Relaxed point defects in Cu2Ti3Ge3 (P63/mcm)

Each is one defect in a periodic cell, named by the atoms that it adds and removes. Nearby atoms may have rearranged, and its site needn't be the most stable one. Unless it was free, the lattice is the bulk crystal's, which may come from another functional.

One interstitial He atom (Cu4Ge6HeTi6), relaxed in r2SCAN with the lattice free:
17
Lattice="0.0013 -0.333 -5.0935 -3.5975 -6.8786 -0.4359 -7.2049 0.0009 -0.0009" pbc="T T T"
Cu -3.738 -2.419 -5.006
Ti -4.616 -5.415 -4.465
Ge -2.219 -4.403 -4.379
Ti -9.272 -7.115 -4.311
Ge -6.481 -7.117 -4.31
Ge -5.827 -2.951 -3.81
Ti -1.018 -1.94 -3.719
Cu -7.335 -4.935 -3.18
Cu -3.784 -2.044 -2.481
Ge -5.179 -4.594 -1.908
Ti -2.594 -4.633 -1.853
Ge -8.662 -6.95 -1.764
He -6.036 -6.948 -1.764
Ti -4.143 -6.948 -1.765
Ti -6.205 -2.387 -1.242
Ge -1.585 -2.42 -1.184
Cu -7.38 -4.982 -0.611
